Relaxed structures: I41/amd Mo2N(001) on Fm-3m PbSe(100)

1 cell of Mo2N(001) on 1 of PbSe(100), with [010] along [011]; the film is strained by +2.1% and +2.1% in the plane and −1.0% along its normal. The learned potential PET-MAD placed the film on the substrate, for up to three pairs of terminations. DFT then relaxed up to 6 Å on each side of the interface, with the rest of the substrate held and the rest of the film rigid, and the same atoms of each slab alone.

The strained slab of I41/amd Mo2N(001) alone (12 Mo and 6 N atoms), relaxed in r2SCAN+rVV10:
18
Lattice="4.3452 0 0 0 4.3452 0 0 0 24" pbc="T T F"
N 0.286 2.607 6.943
Mo 0.287 0.434 7.179
Mo 2.458 2.604 7.311
Mo 2.458 0.438 8.913
Mo 0.277 2.593 9.068
N 0.269 0.418 9.155
Mo 2.451 2.597 10.902
N 2.451 0.414 11.021
Mo 0.29 0.41 11.206
Mo 0.297 2.604 12.783
N 2.461 2.513 12.966
Mo 2.472 0.373 13.087
N 0.254 2.527 14.826
Mo 0.237 0.38 14.919
Mo 2.481 2.576 15.059
Mo 2.435 0.39 16.71
Mo 0.433 2.583 16.79
N 0.219 0.396 17.047
